Relaxed structures: Pm-3n Mo3Ge(100) on Fm-3m PbS(100)

4 cells of Mo3Ge(100) on 5 of PbS(100), with [001] along [01-3]; the film is strained by −4.7% and −4.7% in the plane and +2.5% along its normal. The learned potential PET-MAD placed the film on the substrate, for up to three pairs of terminations. DFT then relaxed up to 6 Å on each side of the interface, with the rest of the substrate held and the rest of the film rigid, and the same atoms of each slab alone.

The interface (20 Ge, 60 Mo, 40 Pb and 40 S atoms), relaxed in r2SCAN+rVV10:
160
Lattice="4.2033 8.4066 0 -8.4066 4.2033 0 0 0 48" pbc="T T F"
Pb -2.097 2.104 6.879
S -8.4 4.211 6.926
S -4.197 4.211 6.926
S 0.006 4.211 6.926
Pb -6.3 6.307 6.879
Pb -2.097 6.307 6.879
Pb 2.106 6.307 6.879
S -4.197 8.414 6.926
S 0.006 8.414 6.926
Pb -2.097 10.511 6.879
S -2.096 2.099 9.657
Pb -4.201 4.201 9.7
Pb 0.003 4.201 9.7
S -6.3 6.302 9.657
S -2.096 6.302 9.657
S 2.107 6.302 9.657
Pb -4.201 8.404 9.7
Pb 0.003 8.404 9.7
S -2.096 10.505 9.657
Pb -4.201 12.607 9.7
S 0 0 12.809
Pb -2.102 2.102 12.809
S -4.203 4.203 12.809
S 0 4.203 12.809
Pb -6.305 6.305 12.809
Pb -2.102 6.305 12.809
Pb 2.102 6.305 12.809
S -4.203 8.407 12.809
S 0 8.407 12.809
Pb -2.102 10.508 12.809
Pb 0 0 15.782
S -2.102 2.102 15.782
Pb -4.203 4.203 15.782
Pb 0 4.203 15.782
S -6.305 6.305 15.782
S -2.102 6.305 15.782
S 2.102 6.305 15.782
Pb -4.203 8.407 15.782
Pb 0 8.407 15.782
S -2.102 10.508 15.782
S 0 0 18.754
Pb -2.102 2.102 18.754
S -4.203 4.203 18.754
S 0 4.203 18.754
Pb -6.305 6.305 18.754
Pb -2.102 6.305 18.754
Pb 2.102 6.305 18.754
S -4.203 8.407 18.754
S 0 8.407 18.754
Pb -2.102 10.508 18.754
Pb 0 0 21.726
S -2.102 2.102 21.726
Pb -4.203 4.203 21.726
Pb 0 4.203 21.726
S -6.305 6.305 21.726
S -2.102 6.305 21.726
S 2.102 6.305 21.726
Pb -4.203 8.407 21.726
Pb 0 8.407 21.726
S -2.102 10.508 21.726
S -4.215 4.234 24.56
S -0.044 4.163 24.627
Pb -2.068 6.297 24.58
Pb 2.069 6.263 24.597
Pb -6.198 6.433 24.552
S 4.056 8.329 24.624
S -4.273 8.424 24.562
S -0.043 8.418 24.584
Pb -1.996 10.5 24.586
Pb -2.174 2.175 24.764
Pb -7.592 4.809 27.105
S -2.644 7.395 27.473
S -1.479 11.22 27.538
S -2.401 2.211 28.033
Pb -0.057 8.593 28.091
Pb -1.422 4.842 28.183
Pb -4.754 5.742 28.24
Pb -3.888 9.789 28.181
S 0.803 3.136 28.896
S 2.495 7.474 28.963
Mo -0.617 1.194 29.593
Mo -4.569 3.035 29.657
Mo 1.583 5.306 29.83
Mo -2.602 7.445 29.861
Ge -6.786 4.24 30.751
Ge -0.512 6.381 30.9
Ge -4.73 8.453 30.943
Mo -2.606 4.784 31.025
Mo -2.63 10.05 31.045
Mo -4.684 11.121 31.049
Ge -2.591 2.169 31.059
Mo -0.517 3.736 31.051
Mo -4.707 5.816 31.115
Mo -6.792 6.839 31.093
Mo 1.547 7.982 31.125
Mo -0.525 9.015 31.083
Mo -0.485 1.103 32.277
Mo -4.74 3.227 32.282
Mo 1.58 5.327 32.308
Mo -2.62 7.418 32.352
Mo -3.133 11.636 33.541
Mo -2.089 3.221 33.573
Ge 0.536 3.216 33.559
Mo -6.298 5.309 33.571
Ge -3.667 5.308 33.598
Mo -1.035 5.33 33.551
Mo -5.239 7.427 33.581
Mo 0.006 7.418 33.584
Ge 2.642 7.427 33.562
Mo -4.188 9.517 33.555
Ge -1.562 9.531 33.591
Mo 1.06 9.535 33.597
Mo -0.517 1.115 34.843
Mo -4.719 3.22 34.853
Mo 1.592 5.323 34.864
Mo -2.617 7.423 34.869
Ge -2.615 2.167 36.124
Mo -0.515 3.743 36.123
Ge -6.819 4.268 36.124
Mo -2.616 4.794 36.124
Mo -4.718 5.845 36.123
Ge -0.514 6.37 36.124
Mo -6.82 6.896 36.124
Mo 1.587 7.947 36.123
Ge -4.717 8.472 36.124
Mo -0.515 8.997 36.124
Mo -2.617 10.048 36.123
Mo -4.718 11.099 36.124
Mo -0.514 1.116 37.413
Mo -4.717 3.217 37.413
Mo 1.588 5.319 37.413
Mo -2.616 7.421 37.413
Mo -2.09 3.213 38.621
Ge 0.539 3.217 38.565
Mo -6.293 5.315 38.621
Ge -3.664 5.318 38.565
Mo -1.036 5.322 38.623
Mo -5.239 7.424 38.623
Mo 0.012 7.417 38.621
Ge 2.641 7.42 38.565
Mo -4.191 9.518 38.621
Ge -1.563 9.522 38.565
Mo 1.066 9.526 38.623
Mo -3.137 11.627 38.623
Mo -0.512 1.115 40.04
Mo -4.715 3.217 40.04
Mo 1.589 5.318 40.04
Mo -2.614 7.42 40.04
Mo -0.5 3.734 40.953
Mo -2.629 4.799 40.95
Mo -4.703 5.836 40.953
Mo -6.833 6.901 40.95
Mo 1.602 7.938 40.953
Mo -0.528 9.003 40.95
Mo -2.601 10.039 40.953
Mo -4.731 11.104 40.95
Ge -2.616 2.166 41.2
Ge -6.819 4.267 41.2
Ge -0.514 6.369 41.2
Ge -4.717 8.471 41.2

The strained slab of Pm-3n Mo3Ge(100) alone (20 Ge and 60 Mo atoms), relaxed in r2SCAN+rVV10:
80
Lattice="4.2033 8.4066 0 -8.4066 4.2033 0 0 0 25.6" pbc="T T F"
Mo -0.611 1.163 7.153
Mo -4.71 3.213 7.153
Mo 1.594 5.314 7.153
Mo -2.713 7.466 7.153
Ge -6.863 4.291 7.836
Ge -0.558 6.393 7.838
Ge -2.66 2.189 8.21
Ge -4.761 8.495 8.209
Mo -0.546 3.782 8.294
Mo -2.654 4.835 8.294
Mo -4.768 5.847 8.295
Mo -6.875 6.901 8.294
Mo 1.538 7.949 8.295
Mo -0.57 9.003 8.294
Mo -2.647 10.087 8.294
Mo -4.755 11.141 8.294
Mo -0.54 1.129 9.527
Mo -4.78 3.249 9.527
Mo 1.525 5.35 9.527
Mo -2.642 7.434 9.527
Mo -2.134 3.241 10.796
Ge 0.493 3.24 10.802
Mo -6.341 5.333 10.774
Ge -3.71 5.341 10.802
Mo -1.08 5.349 10.775
Mo -5.287 7.442 10.796
Mo -0.036 7.435 10.774
Ge 2.595 7.443 10.802
Mo -4.235 9.546 10.796
Ge -1.609 9.544 10.802
Mo 1.018 9.543 10.796
Mo -3.181 11.654 10.775
Mo -0.56 1.139 12.095
Mo -4.759 3.238 12.095
Mo 1.546 5.34 12.095
Mo -2.662 7.444 12.095
Ge -2.659 2.188 13.345
Mo -0.559 3.765 13.345
Ge -6.863 4.29 13.345
Mo -2.66 4.816 13.345
Mo -4.762 5.867 13.345
Ge -0.558 6.392 13.345
Mo -6.863 6.917 13.345
Mo 1.543 7.968 13.345
Ge -4.761 8.493 13.345
Mo -0.558 9.019 13.345
Mo -2.66 10.07 13.345
Mo -4.762 11.121 13.345
Mo -0.558 1.137 14.634
Mo -4.761 3.239 14.634
Mo 1.544 5.341 14.634
Mo -2.659 7.442 14.634
Mo -2.133 3.235 15.842
Ge 0.495 3.239 15.786
Mo -6.337 5.337 15.842
Ge -3.708 5.34 15.786
Mo -1.08 5.344 15.844
Mo -5.283 7.446 15.844
Mo -0.032 7.438 15.842
Ge 2.597 7.442 15.786
Mo -4.235 9.54 15.842
Ge -1.606 9.543 15.786
Mo 1.022 9.548 15.844
Mo -3.181 11.649 15.844
Mo -0.556 1.137 17.262
Mo -4.759 3.238 17.262
Mo 1.546 5.34 17.262
Mo -2.658 7.442 17.262
Mo -0.544 3.756 18.174
Mo -2.673 4.821 18.172
Mo -4.747 5.858 18.174
Mo -6.877 6.923 18.172
Mo 1.558 7.96 18.174
Mo -0.572 9.025 18.172
Mo -2.645 10.061 18.174
Mo -4.775 11.126 18.172
Ge -2.66 2.187 18.421
Ge -6.863 4.289 18.421
Ge -0.558 6.391 18.421
Ge -4.761 8.492 18.421

The interface (20 Ge, 60 Mo, 40 Pb and 40 S atoms), relaxed in r2SCAN+rVV10:
160
Lattice="4.2033 8.4066 0 -8.4066 4.2033 0 0 0 48" pbc="T T F"
Pb -2.097 2.104 6.57
S -8.4 4.211 6.616
S -4.197 4.211 6.616
S 0.006 4.211 6.616
Pb -6.3 6.307 6.57
Pb -2.097 6.307 6.57
Pb 2.106 6.307 6.57
S -4.197 8.414 6.616
S 0.006 8.414 6.616
Pb -2.097 10.511 6.57
S -2.096 2.099 9.347
S -6.3 6.302 9.347
S -2.096 6.302 9.347
S 2.107 6.302 9.347
S -2.096 10.505 9.347
Pb -4.201 4.201 9.391
Pb 0.003 4.201 9.391
Pb -4.201 8.404 9.391
Pb 0.003 8.404 9.391
Pb -4.201 12.607 9.391
S 0 0 12.5
Pb -2.102 2.102 12.5
S -4.203 4.203 12.5
S 0 4.203 12.5
Pb -6.305 6.305 12.5
Pb -2.102 6.305 12.5
Pb 2.102 6.305 12.5
S -4.203 8.407 12.5
S 0 8.407 12.5
Pb -2.102 10.508 12.5
Pb 0 0 15.472
S -2.102 2.102 15.472
Pb -4.203 4.203 15.472
Pb 0 4.203 15.472
S -6.305 6.305 15.472
S -2.102 6.305 15.472
S 2.102 6.305 15.472
Pb -4.203 8.407 15.472
Pb 0 8.407 15.472
S -2.102 10.508 15.472
S 0 0 18.444
Pb -2.102 2.102 18.444
S -4.203 4.203 18.444
S 0 4.203 18.444
Pb -6.305 6.305 18.444
Pb -2.102 6.305 18.444
Pb 2.102 6.305 18.444
S -4.203 8.407 18.444
S 0 8.407 18.444
Pb -2.102 10.508 18.444
Pb 0 0 21.417
S -2.102 2.102 21.417
Pb -4.203 4.203 21.417
Pb 0 4.203 21.417
S -6.305 6.305 21.417
S -2.102 6.305 21.417
S 2.102 6.305 21.417
Pb -4.203 8.407 21.417
Pb 0 8.407 21.417
S -2.102 10.508 21.417
S -4.17 8.411 24.242
S -0.016 8.412 24.238
Pb -2.154 2.112 24.328
S -8.379 4.239 24.307
S -4.208 4.217 24.342
S -0.028 4.182 24.343
Pb -6.236 6.272 24.273
Pb -2.106 6.339 24.282
Pb 2.085 6.307 24.348
Pb -2.082 10.473 24.335
S 2.084 6.309 27.116
Pb 0.236 3.993 27.285
Pb 4.118 8.262 27.288
Pb -4.354 8.535 27.545
S -2.031 2.241 27.625
Pb 0.148 8.518 27.608
S -2.402 10.496 27.828
Pb -3.934 4.353 27.94
S -6.314 5.914 28.133
S -1.442 6.02 28.125
Mo -2.343 2.473 30.143
Mo -3.397 10.825 30.219
Mo -6.63 4.573 30.311
Mo -1.383 4.58 30.281
Ge 1.25 4.611 30.265
Ge 3.372 8.73 30.281
Ge -0.793 10.84 30.324
Mo -5.596 6.733 30.379
Ge -2.979 6.735 30.363
Mo -0.321 6.747 30.37
Mo -4.524 8.812 30.467
Mo 0.747 8.761 30.457
Mo -4.007 4.581 31.332
Mo 0.196 2.471 31.4
Mo 2.32 6.679 31.433
Mo -1.877 8.793 31.426
Ge -1.899 3.52 32.773
Mo 0.207 5.101 32.792
Ge -6.093 5.619 32.795
Mo -1.885 6.144 32.816
Mo -6.104 8.248 32.83
Mo 2.322 9.316 32.828
Ge -3.986 9.843 32.847
Mo 0.226 10.37 32.838
Mo -1.888 11.41 32.801
Mo -3.989 12.456 32.806
Mo -3.993 7.192 32.855
Ge 0.221 7.732 32.861
Mo 0.214 2.474 34.006
Mo -3.985 4.577 33.998
Mo 2.313 6.678 34.028
Mo -1.89 8.775 34.017
Mo -2.414 2.474 35.35
Mo -6.617 4.576 35.35
Mo -0.312 6.678 35.35
Mo -4.516 8.779 35.35
Mo -1.362 4.576 35.35
Ge 1.264 4.576 35.35
Mo -5.565 6.677 35.35
Ge -2.939 6.677 35.35
Mo 0.74 8.779 35.35
Ge 3.366 8.779 35.35
Mo -3.464 10.881 35.35
Ge -0.837 10.881 35.35
Mo 0.214 2.473 36.594
Mo -3.99 4.574 36.594
Mo 2.315 6.676 36.594
Mo -1.888 8.778 36.594
Ge -1.885 3.527 37.826
Ge -6.089 5.629 37.826
Ge 0.216 7.731 37.826
Ge -3.987 9.832 37.826
Mo 0.22 5.1 37.873
Mo -1.893 6.156 37.87
Mo -3.983 7.202 37.873
Mo -6.097 8.258 37.87
Mo 2.321 9.303 37.873
Mo 0.208 10.359 37.87
Mo -1.882 11.405 37.873
Mo -3.995 12.461 37.87
Mo 0.212 2.474 39.129
Mo -3.991 4.576 39.129
Mo 2.314 6.677 39.129
Mo -1.889 8.779 39.129
Mo -2.415 2.484 40.285
Mo -6.618 4.586 40.285
Mo -1.372 4.568 40.293
Mo -5.575 6.669 40.293
Mo -0.313 6.688 40.285
Mo -4.516 8.789 40.285
Mo 0.73 8.771 40.293
Mo -3.474 10.873 40.293
Ge 1.255 4.581 40.713
Ge -2.948 6.683 40.713
Ge 3.357 8.784 40.713
Ge -0.847 10.886 40.713
Mo 0.215 2.471 41.522
Mo -3.988 4.572 41.522
Mo 2.317 6.674 41.522
Mo -1.887 8.776 41.522

The strained slab of Pm-3n Mo3Ge(100) alone (20 Ge and 60 Mo atoms), relaxed in r2SCAN+rVV10:
80
Lattice="4.2033 8.4066 0 -8.4066 4.2033 0 0 0 25.6" pbc="T T F"
Ge 1.291 4.597 7.039
Ge -2.913 6.699 7.039
Ge 3.392 8.801 7.039
Ge -0.811 10.902 7.039
Mo -2.384 2.502 7.339
Mo -6.588 4.604 7.339
Mo -1.339 4.591 7.339
Mo -5.542 6.693 7.339
Mo -0.283 6.705 7.339
Mo -4.486 8.807 7.339
Mo 0.762 8.794 7.339
Mo -3.441 10.896 7.339
Mo 0.24 2.496 8.284
Mo -3.963 4.597 8.284
Mo 2.341 6.699 8.284
Mo -1.862 8.801 8.284
Mo 0.249 5.118 9.702
Mo -1.871 6.178 9.701
Mo -3.954 7.22 9.702
Mo -6.074 8.28 9.701
Mo 2.351 9.322 9.702
Mo 0.231 10.381 9.701
Mo -1.853 11.423 9.702
Mo -3.972 12.483 9.701
Ge -1.862 3.547 9.755
Ge -6.065 5.648 9.755
Ge 0.24 7.75 9.755
Ge -3.963 9.852 9.755
Mo 0.24 2.496 10.921
Mo -3.963 4.597 10.921
Mo 2.342 6.699 10.921
Mo -1.862 8.801 10.921
Mo -2.388 2.496 12.254
Mo -6.591 4.598 12.254
Mo -1.336 4.597 12.254
Ge 1.29 4.598 12.254
Mo -5.539 6.699 12.254
Ge -2.913 6.699 12.254
Mo -0.286 6.699 12.254
Mo -4.49 8.801 12.254
Mo 0.766 8.801 12.254
Ge 3.392 8.801 12.254
Mo -3.437 10.902 12.254
Ge -0.811 10.902 12.254
Mo 0.24 2.494 13.498
Mo -3.964 4.596 13.498
Mo 2.341 6.698 13.498
Mo -1.862 8.799 13.498
Ge -1.859 3.549 14.731
Ge -6.063 5.651 14.731
Ge 0.242 7.753 14.731
Ge -3.961 9.854 14.731
Mo 0.246 5.122 14.777
Mo -1.867 6.178 14.774
Mo -3.957 7.223 14.777
Mo -6.071 8.28 14.774
Mo 2.348 9.325 14.777
Mo 0.234 10.381 14.774
Mo -1.856 11.427 14.777
Mo -3.969 12.483 14.774
Mo 0.239 2.496 16.033
Mo -3.965 4.598 16.033
Mo 2.34 6.699 16.033
Mo -1.863 8.801 16.033
Mo -2.389 2.506 17.189
Mo -6.592 4.608 17.189
Mo -1.346 4.59 17.197
Mo -5.549 6.691 17.197
Mo -0.287 6.709 17.189
Mo -4.49 8.811 17.189
Mo 0.756 8.793 17.197
Mo -3.448 10.895 17.197
Ge 1.281 4.603 17.617
Ge -2.922 6.704 17.617
Ge 3.383 8.806 17.617
Ge -0.82 10.908 17.617
Mo 0.241 2.493 18.426
Mo -3.962 4.594 18.426
Mo 2.343 6.696 18.426
Mo -1.86 8.797 18.426
